Relaxed structures from a DFT study of an ordered alloy with Sc on 1 of 6 Al sites in AlN (P63mc); wurtzite structure, neutral Al5ScN6 cell of symmetry P31m, in shear on (10-10) along [-12-10]

They can include metastable forms, forms that only their symmetry keeps from distorting, and reference structures, such as a clean host or a free molecule. Many lattices were held, and may come from another functional.

The crystal with its guest (Al5ScN6), relaxed in r2SCAN with the lattice free:
{"group": "P31m", "cell": {"a": 5.512, "c": 4.998}, "sites": [["Al", "2b", "1/3", "2/3", 0.9968], ["Al", "3c", 0, 0.3422, 0.498], ["N", "1a", 0, 0, 0.4147], ["N", "2b", "1/3", "2/3", 0.3767], ["N", "3c", 0, 0.363, 0.8753], ["Sc", "1a", 0, 0, 0.9803]]}

The crystal with its guest (5 Al, 6 N and 1 Sc atoms), relaxed in r2SCAN with its shear strain held at 1.4% and its other strains free:
12
Lattice="0.0005 -4.9979 0 -0.0772 0 -5.513 4.7338 0 -2.7565" pbc="T T T"
Al 3.081 -0.016 -7.351
N 3.085 -3.115 -7.35
Al 4.639 -2.509 -6.408
N 4.535 -0.622 -6.351
N 1.533 -2.925 -4.595
Sc 1.533 -0.098 -4.595
Al 3.171 -2.508 -3.65
N 3.267 -0.624 -3.592
N -0.02 -3.115 -1.839
Al -0.024 -0.016 -1.838
N 1.567 -0.623 -1.082
Al 1.574 -2.509 -0.968

The crystal with its guest (5 Al, 6 N and 1 Sc atoms), relaxed in r2SCAN with its shear strain held at 3.5% and its other strains free:
12
Lattice="0.0011 -4.9962 0 -0.1929 -0.0002 -5.519 4.6707 -0.0001 -2.7595" pbc="T T T"
N 2.936 -3.114 -7.358
Al 2.926 -0.017 -7.359
Al 4.496 -2.509 -6.415
N 4.387 -0.619 -6.357
N 1.445 -2.924 -4.602
Sc 1.446 -0.099 -4.602
Al 3.088 -2.508 -3.653
N 3.178 -0.626 -3.592
N -0.05 -3.114 -1.845
Al -0.059 -0.016 -1.84
N 1.53 -0.623 -1.081
Al 1.548 -2.508 -0.968

The crystal with its guest (5 Al, 6 N and 1 Sc atoms), relaxed in r2SCAN with its shear strain held at 7% and its other strains free:
12
Lattice="0.0016 -4.9901 0 -0.3858 -0.0006 -5.5388 4.5567 -0.0003 -2.7694" pbc="T T T"
N 2.683 -3.11 -7.388
Al 2.662 -0.018 -7.388
Al 4.249 -2.508 -6.437
N 4.132 -0.614 -6.375
N 1.294 -2.92 -4.624
Sc 1.297 -0.103 -4.625
Al 2.944 -2.505 -3.662
N 3.023 -0.627 -3.595
N -0.099 -3.11 -1.86
Al -0.119 -0.017 -1.848
N 1.465 -0.622 -1.077
Al 1.501 -2.506 -0.969

The crystal with its guest (5 Al, 6 N and 1 Sc atoms), relaxed in r2SCAN with its shear strain held at 10.5% and its other strains free:
12
Lattice="0.0015 -4.9796 0 -0.5787 -0.0009 -5.5675 4.4336 -0.0005 -2.7837" pbc="T T T"
N 2.424 -3.103 -7.433
Al 2.391 -0.019 -7.429
Al 3.993 -2.506 -6.468
N 3.866 -0.608 -6.4
N 1.141 -2.911 -4.658
Sc 1.145 -0.107 -4.659
Al 2.792 -2.501 -3.676
N 2.86 -0.626 -3.602
N -0.149 -3.102 -1.881
Al -0.178 -0.018 -1.86
N 1.398 -0.619 -1.071
Al 1.45 -2.501 -0.971

The crystal with its guest (5 Al, 6 N and 1 Sc atoms), relaxed in r2SCAN with its shear strain held at 14% and its other strains free:
12
Lattice="0.0011 -4.9647 0 -0.7717 -0.0009 -5.6032 4.3019 -0.0004 -2.8016" pbc="T T T"
N 2.161 -3.091 -7.492
Al 2.116 -0.02 -7.481
Al 3.727 -2.501 -6.505
N 3.592 -0.6 -6.427
N 0.985 -2.9 -4.701
Sc 0.99 -0.114 -4.703
Al 2.634 -2.495 -3.695
N 2.69 -0.623 -3.61
N -0.199 -3.091 -1.907
Al -0.236 -0.019 -1.874
N 1.328 -0.616 -1.062
Al 1.397 -2.496 -0.972

The crystal with its guest (5 Al, 6 N and 1 Sc atoms), relaxed in r2SCAN with its shear strain held at 17.5% and its other strains free:
12
Lattice="-0.0007 -4.9449 0 -0.9646 0.0009 -5.6413 4.1645 0.0004 -2.8206" pbc="T T T"
N 1.893 -3.074 -7.557
Al 1.838 -0.02 -7.538
Al 3.454 -2.493 -6.544
N 3.31 -0.589 -6.453
Sc 0.834 -0.12 -4.751
N 0.826 -2.883 -4.748
Al 2.47 -2.487 -3.714
N 2.514 -0.617 -3.619
N -0.249 -3.075 -1.936
Al -0.293 -0.021 -1.891
Al 1.342 -2.488 -0.972
N 1.257 -0.61 -1.049

The crystal with its guest (5 Al, 6 N and 1 Sc atoms), relaxed in r2SCAN with its shear strain held at 21% and its other strains free:
12
Lattice="-0.0049 -4.9193 0 -1.1575 0.0031 -5.6778 4.0233 0.0016 -2.8389" pbc="T T T"
N 1.622 -3.051 -7.621
Al 3.174 -2.482 -6.578
N 3.023 -0.577 -6.475
N 0.665 -2.86 -4.795
Sc 0.678 -0.127 -4.8
Al 2.301 -2.477 -3.731
N 2.334 -0.607 -3.626
N -0.299 -3.054 -1.966
Al -0.349 -0.024 -1.911
Al 2.716 -0.024 -1.917
Al 1.282 -2.478 -0.969
N 1.186 -0.602 -1.033

The crystal with its guest (5 Al, 6 N and 1 Sc atoms), relaxed in r2SCAN with its shear strain held at 24.5% and its other strains free:
12
Lattice="-0.0098 -4.8866 0 -1.3504 0.0075 -5.7095 3.88 0.0038 -2.8548" pbc="T T T"
N 1.35 -3.019 -7.68
Al 2.89 -2.466 -6.604
N 2.733 -0.559 -6.49
N 0.504 -2.831 -4.839
Sc 0.523 -0.135 -4.849
Al 2.126 -2.464 -3.743
N 2.15 -0.593 -3.63
N -0.35 -3.027 -1.994
Al -0.402 -0.027 -1.931
Al 2.632 -0.027 -1.938
Al 1.22 -2.467 -0.963
N 1.115 -0.591 -1.015

The crystal with its guest (5 Al, 6 N and 1 Sc atoms), relaxed in r2SCAN with its shear strain held at 28% and its other strains free:
12
Lattice="-0.0153 -4.8443 0 -1.5433 0.0127 -5.7373 3.733 0.0064 -2.8687" pbc="T T T"
N 1.075 -2.978 -7.737
Al 2.599 -2.447 -6.622
N 2.44 -0.538 -6.497
N 0.34 -2.792 -4.881
Sc 0.369 -0.144 -4.897
Al 1.944 -2.448 -3.748
N 1.962 -0.573 -3.631
N -0.4 -2.99 -2.024
Al -0.452 -0.033 -1.956
Al 2.55 -0.034 -1.961
Al 1.153 -2.454 -0.952
N 1.043 -0.575 -0.992

The crystal with its guest (5 Al, 6 N and 1 Sc atoms), relaxed in r2SCAN with its shear strain held at 22.33% and its other strains free:
12
Lattice="-0.0066 -4.9076 0 -1.2308 0.0054 -5.6907 3.9687 0.0027 -2.8453" pbc="T T T"
N 1.519 -3.038 -7.645
Al 3.066 -2.475 -6.589
N 2.913 -0.569 -6.482
N 0.604 -2.849 -4.812
Sc 0.619 -0.13 -4.819
Al 2.235 -2.472 -3.736
N 2.264 -0.601 -3.628
N -0.318 -3.044 -1.977
Al -0.369 -0.025 -1.918
Al 2.684 -0.025 -1.924
Al 1.259 -2.474 -0.967
N 1.159 -0.598 -1.026

The crystal with its guest (Al5ScN6), relaxed in PBEsol with the lattice free:
{"group": "P31m", "cell": {"a": 5.524, "c": 4.995}, "sites": [["Al", "2b", "1/3", "2/3", 0.9965], ["Al", "3c", 0, 0.3416, 0.4973], ["N", "1a", 0, 0, 0.4121], ["N", "2b", "1/3", "2/3", 0.3776], ["N", "3c", 0, 0.3609, 0.8762], ["Sc", "1a", 0, 0, 0.9811]]}

The crystal with its guest (5 Al, 6 N and 1 Sc atoms), relaxed in PBEsol with its shear strain held at 1.4% and its other strains free:
12
Lattice="0.0006 -4.9947 0 -0.0773 0 -5.5249 4.744 0 -2.7625" pbc="T T T"
N 3.092 -3.109 -7.366
Al 3.087 -0.018 -7.367
Al 4.651 -2.511 -6.423
N 4.555 -0.617 -6.37
N 1.537 -2.936 -4.604
Sc 1.537 -0.094 -4.604
Al 3.175 -2.511 -3.66
N 3.263 -0.619 -3.606
N -0.019 -3.109 -1.843
Al -0.024 -0.018 -1.842
N 1.57 -0.618 -1.073
Al 1.578 -2.511 -0.966

The crystal with its guest (5 Al, 6 N and 1 Sc atoms), relaxed in PBEsol with its shear strain held at 3.5% and its other strains free:
12
Lattice="0.0015 -4.9929 0 -0.1933 -0.0003 -5.5311 4.6804 -0.0002 -2.7656" pbc="T T T"
N 2.943 -3.108 -7.375
Al 2.932 -0.018 -7.375
Al 4.508 -2.511 -6.431
N 4.406 -0.614 -6.377
N 1.449 -2.935 -4.612
Sc 1.448 -0.095 -4.612
Al 3.091 -2.51 -3.662
N 3.174 -0.621 -3.606
N -0.049 -3.108 -1.849
Al -0.059 -0.018 -1.844
N 1.533 -0.618 -1.071
Al 1.551 -2.51 -0.967

The crystal with its guest (5 Al, 6 N and 1 Sc atoms), relaxed in PBEsol with its shear strain held at 7% and its other strains free:
12
Lattice="0.0027 -4.986 0 -0.3867 -0.0011 -5.5518 4.5654 -0.0005 -2.7759" pbc="T T T"
N 2.69 -3.104 -7.406
Al 2.668 -0.02 -7.405
Al 4.26 -2.51 -6.454
N 4.149 -0.61 -6.396
N 1.299 -2.93 -4.636
Sc 1.298 -0.099 -4.636
Al 2.946 -2.508 -3.672
N 3.017 -0.622 -3.609
N -0.097 -3.102 -1.865
Al -0.118 -0.019 -1.853
N 1.468 -0.617 -1.068
Al 1.504 -2.508 -0.968

The crystal with its guest (5 Al, 6 N and 1 Sc atoms), relaxed in PBEsol with its shear strain held at 10.5% and its other strains free:
12
Lattice="0.0034 -4.9742 0 -0.58 -0.0016 -5.5823 4.4402 -0.0008 -2.7912" pbc="T T T"
N 2.431 -3.095 -7.455
Al 2.396 -0.022 -7.448
Al 4.001 -2.508 -6.486
N 3.881 -0.604 -6.422
N 1.146 -2.921 -4.672
Sc 1.145 -0.104 -4.672
Al 2.793 -2.503 -3.688
N 2.852 -0.62 -3.615
N -0.146 -3.094 -1.887
Al -0.177 -0.02 -1.866
N 1.399 -0.614 -1.061
Al 1.453 -2.503 -0.97

The crystal with its guest (5 Al, 6 N and 1 Sc atoms), relaxed in PBEsol with its shear strain held at 14% and its other strains free:
12
Lattice="0.0033 -4.9574 0 -0.7733 -0.0022 -5.6192 4.3069 -0.0011 -2.8096" pbc="T T T"
N 2.167 -3.083 -7.516
Al 2.12 -0.025 -7.502
Al 3.733 -2.503 -6.525
N 3.604 -0.596 -6.45
N 0.99 -2.909 -4.716
Sc 0.989 -0.111 -4.716
Al 2.633 -2.498 -3.707
N 2.68 -0.617 -3.624
N -0.195 -3.081 -1.915
Al -0.235 -0.022 -1.882
N 1.329 -0.61 -1.051
Al 1.399 -2.497 -0.97

The crystal with its guest (5 Al, 6 N and 1 Sc atoms), relaxed in PBEsol with its shear strain held at 17.5% and its other strains free:
12
Lattice="0.002 -4.9346 0 -0.9666 -0.0011 -5.658 4.1679 -0.0006 -2.829" pbc="T T T"
N 1.899 -3.064 -7.582
Al 1.842 -0.026 -7.56
Al 3.457 -2.494 -6.563
N 3.32 -0.585 -6.476
N 0.832 -2.89 -4.764
Sc 0.832 -0.118 -4.765
Al 2.467 -2.49 -3.726
N 2.502 -0.61 -3.632
N -0.243 -3.063 -1.945
Al -0.292 -0.025 -1.9
Al 1.342 -2.489 -0.97
N 1.257 -0.603 -1.038

The crystal with its guest (5 Al, 6 N and 1 Sc atoms), relaxed in PBEsol with its shear strain held at 24.5% and its other strains free:
12
Lattice="-0.0065 -4.8639 0 -1.3533 0.0047 -5.729 3.8804 0.0024 -2.8645" pbc="T T T"
N 1.356 -2.999 -7.712
Al 1.286 -0.03 -7.675
Al 2.887 -2.465 -6.624
N 2.737 -0.552 -6.515
N 0.509 -2.828 -4.859
Sc 0.521 -0.137 -4.865
Al 2.118 -2.463 -3.754
N 2.135 -0.581 -3.644
N -0.343 -3.004 -2.006
Al -0.399 -0.035 -1.945
Al 1.217 -2.465 -0.959
N 1.113 -0.58 -1.003

The crystal with its guest (5 Al, 6 N and 1 Sc atoms), relaxed in PBEsol with its shear strain held at 22.75% and its other strains free:
12
Lattice="-0.004 -4.8855 0 -1.2566 0.003 -5.7125 3.9532 0.0015 -2.8563" pbc="T T T"
N 1.493 -3.019 -7.68
Al 1.425 -0.029 -7.647
Al 3.032 -2.474 -6.612
N 2.884 -0.562 -6.507
N 0.59 -2.847 -4.837
Sc 0.598 -0.131 -4.84
Al 2.207 -2.471 -3.749
N 2.227 -0.591 -3.642
N -0.318 -3.022 -1.991
Al -0.374 -0.031 -1.932
Al 1.25 -2.472 -0.964
N 1.149 -0.587 -1.013

The crystal with its guest (5 Al, 6 N and 1 Sc atoms), relaxed in PBEsol with its shear strain held at 21% and its other strains free:
12
Lattice="-0.0016 -4.9039 0 -1.16 0.0012 -5.6957 4.025 0.0006 -2.8478" pbc="T T T"
N 1.628 -3.036 -7.649
Al 1.563 -0.028 -7.619
Al 3.175 -2.482 -6.598
N 3.03 -0.57 -6.499
N 0.671 -2.863 -4.813
Sc 0.676 -0.127 -4.815
Al 2.295 -2.478 -3.742
N 2.32 -0.598 -3.64
N -0.293 -3.038 -1.976
Al -0.347 -0.029 -1.921
Al 1.282 -2.478 -0.966
N 1.185 -0.593 -1.022

The crystal with its guest (Al5ScN6), relaxed in RPBE with the lattice free:
{"group": "P31m", "cell": {"a": 5.58, "c": 5.073}, "sites": [["Al", "2b", "1/3", "2/3", 0.9966], ["Al", "3c", 0, 0.3419, 0.4984], ["N", "1a", 0, 0, 0.4126], ["N", "2b", "1/3", "2/3", 0.3764], ["N", "3c", 0, 0.3617, 0.8753], ["Sc", "1a", 0, 0, 0.9825]]}

The crystal with its guest (5 Al, 6 N and 1 Sc atoms), relaxed in RPBE with its shear strain held at 1.4% and its other strains free:
12
Lattice="0.0003 -5.0725 0 -0.0781 0 -5.5816 4.7927 0 -2.7908" pbc="T T T"
N 3.123 -3.163 -7.441
Al 3.119 -0.017 -7.442
Al 4.698 -2.545 -6.489
N 4.598 -0.631 -6.433
N 1.552 -2.979 -4.652
Sc 1.552 -0.089 -4.652
Al 3.21 -2.544 -3.696
N 3.301 -0.634 -3.64
N -0.02 -3.163 -1.862
Al -0.024 -0.017 -1.86
N 1.587 -0.633 -1.088
Al 1.594 -2.545 -0.978

The crystal with its guest (5 Al, 6 N and 1 Sc atoms), relaxed in RPBE with its shear strain held at 3.5% and its other strains free:
12
Lattice="0.0008 -5.071 0 -0.1953 -0.0002 -5.5874 4.7291 -0.0001 -2.7937" pbc="T T T"
Al 2.962 -0.018 -7.451
N 2.973 -3.162 -7.449
Al 4.554 -2.545 -6.496
N 4.448 -0.629 -6.44
N 1.462 -2.979 -4.658
Sc 1.462 -0.09 -4.658
Al 3.126 -2.544 -3.699
N 3.211 -0.635 -3.64
N -0.05 -3.162 -1.867
Al -0.06 -0.018 -1.862
N 1.549 -0.632 -1.087
Al 1.568 -2.544 -0.979

The crystal with its guest (5 Al, 6 N and 1 Sc atoms), relaxed in RPBE with its shear strain held at 7% and its other strains free:
12
Lattice="0.0017 -5.0653 0 -0.3906 -0.0005 -5.6067 4.6141 -0.0003 -2.8033" pbc="T T T"
N 2.717 -3.159 -7.479
Al 2.694 -0.019 -7.479
Al 4.305 -2.544 -6.517
N 4.19 -0.624 -6.458
N 1.311 -2.974 -4.681
Sc 1.31 -0.093 -4.681
Al 2.981 -2.541 -3.708
N 3.054 -0.636 -3.643
N -0.1 -3.158 -1.882
Al -0.121 -0.018 -1.869
N 1.484 -0.631 -1.083
Al 1.522 -2.542 -0.98

The crystal with its guest (5 Al, 6 N and 1 Sc atoms), relaxed in RPBE with its shear strain held at 10.5% and its other strains free:
12
Lattice="0.0017 -5.0558 0 -0.5859 -0.0009 -5.6356 4.4894 -0.0005 -2.8178" pbc="T T T"
N 2.455 -3.152 -7.525
Al 2.42 -0.02 -7.521
Al 4.047 -2.541 -6.549
N 3.921 -0.618 -6.482
N 1.155 -2.968 -4.715
Sc 1.155 -0.097 -4.715
Al 2.829 -2.538 -3.723
N 2.889 -0.636 -3.649
N -0.15 -3.151 -1.903
Al -0.181 -0.019 -1.881
N 1.416 -0.629 -1.077
Al 1.471 -2.537 -0.982

The crystal with its guest (5 Al, 6 N and 1 Sc atoms), relaxed in RPBE with its shear strain held at 14% and its other strains free:
12
Lattice="0.0007 -5.0421 0 -0.7813 -0.0011 -5.6706 4.3569 -0.0005 -2.8353" pbc="T T T"
N 2.188 -3.142 -7.583
Al 2.141 -0.021 -7.571
Al 3.778 -2.537 -6.586
N 3.644 -0.611 -6.509
N 0.997 -2.957 -4.757
Sc 0.998 -0.102 -4.757
Al 2.67 -2.532 -3.741
N 2.718 -0.634 -3.657
N -0.201 -3.141 -1.93
Al -0.24 -0.02 -1.895
N 1.345 -0.627 -1.067
Al 1.418 -2.532 -0.983

The crystal with its guest (5 Al, 6 N and 1 Sc atoms), relaxed in RPBE with its shear strain held at 17.5% and its other strains free:
12
Lattice="-0.0005 -5.0239 0 -0.9766 0.0004 -5.708 4.2182 0.0002 -2.854" pbc="T T T"
N 1.918 -3.127 -7.646
Al 3.503 -2.529 -6.623
N 3.36 -0.601 -6.535
N 0.836 -2.942 -4.803
Sc 0.839 -0.108 -4.804
Al 2.505 -2.524 -3.761
N 2.54 -0.628 -3.665
N -0.251 -3.127 -1.959
Al -0.298 -0.021 -1.911
Al 2.836 -0.022 -1.919
N 1.274 -0.622 -1.054
Al 1.363 -2.525 -0.983

The crystal with its guest (5 Al, 6 N and 1 Sc atoms), relaxed in RPBE with its shear strain held at 21% and its other strains free:
12
Lattice="-0.0038 -5.0006 0 -1.1719 0.0031 -5.7441 4.0752 0.0015 -2.872" pbc="T T T"
N 1.644 -3.105 -7.71
Al 3.22 -2.519 -6.657
N 3.069 -0.59 -6.557
N 0.674 -2.921 -4.85
Sc 0.68 -0.113 -4.852
Al 2.334 -2.514 -3.778
N 2.358 -0.619 -3.672
N -0.301 -3.109 -1.988
Al -0.354 -0.023 -1.93
Al 2.748 -0.024 -1.939
Al 1.304 -2.515 -0.981
N 1.202 -0.615 -1.039

The crystal with its guest (5 Al, 6 N and 1 Sc atoms), relaxed in RPBE with its shear strain held at 24.5% and its other strains free:
12
Lattice="-0.0069 -4.9712 0 -1.3672 0.009 -5.7755 3.9297 0.0045 -2.8878" pbc="T T T"
N 1.369 -3.075 -7.77
Al 2.933 -2.502 -6.684
N 2.776 -0.572 -6.571
N 0.511 -2.892 -4.894
Sc 0.523 -0.118 -4.898
Al 2.158 -2.501 -3.789
N 2.172 -0.605 -3.675
N -0.352 -3.083 -2.017
Al 2.662 -0.027 -1.96
Al -0.408 -0.026 -1.95
Al 1.242 -2.504 -0.976
N 1.129 -0.604 -1.021

The crystal with its guest (5 Al, 6 N and 1 Sc atoms), relaxed in RPBE with its shear strain held at 28% and its other strains free:
12
Lattice="-0.0155 -4.9324 0 -1.5625 0.0122 -5.8011 3.7807 0.0061 -2.9005" pbc="T T T"
N 1.088 -3.038 -7.823
Al 2.635 -2.486 -6.699
N 2.478 -0.554 -6.576
N 0.343 -2.859 -4.934
Sc 0.367 -0.128 -4.944
Al 1.971 -2.487 -3.794
N 1.983 -0.589 -3.674
N -0.405 -3.051 -2.046
Al -0.457 -0.032 -1.974
Al 2.579 -0.032 -1.983
Al 1.172 -2.493 -0.964
N 1.058 -0.59 -0.997

The crystal with its guest (5 Al, 6 N and 1 Sc atoms), relaxed in RPBE with its shear strain held at 26.25% and its other strains free:
12
Lattice="-0.0135 -4.9535 0 -1.4649 0.0087 -5.7901 3.8551 0.0044 -2.8951" pbc="T T T"
N 1.227 -3.06 -7.799
Al 2.784 -2.497 -6.694
N 2.626 -0.566 -6.576
N 0.426 -2.879 -4.915
Sc 0.444 -0.124 -4.923
Al 2.065 -2.495 -3.794
N 2.078 -0.599 -3.676
N -0.379 -3.07 -2.031
Al -0.434 -0.029 -1.961
Al 2.619 -0.029 -1.972
Al 1.207 -2.498 -0.971
N 1.094 -0.598 -1.01

The crystal with its guest (5 Al, 6 N and 1 Sc atoms), relaxed in RPBE with its shear strain held at 22.78% and its other strains free:
12
Lattice="-0.0065 -4.9859 0 -1.2712 0.005 -5.7614 4.0007 0.0025 -2.8807" pbc="T T T"
N 1.503 -3.091 -7.743
Al 3.073 -2.511 -6.672
N 2.92 -0.582 -6.565
N 0.59 -2.908 -4.874
Sc 0.599 -0.117 -4.876
Al 2.244 -2.508 -3.785
N 2.263 -0.613 -3.674
N -0.328 -3.096 -2.004
Al 2.704 -0.025 -1.95
Al -0.382 -0.025 -1.94
Al 1.272 -2.51 -0.978
N 1.165 -0.61 -1.03
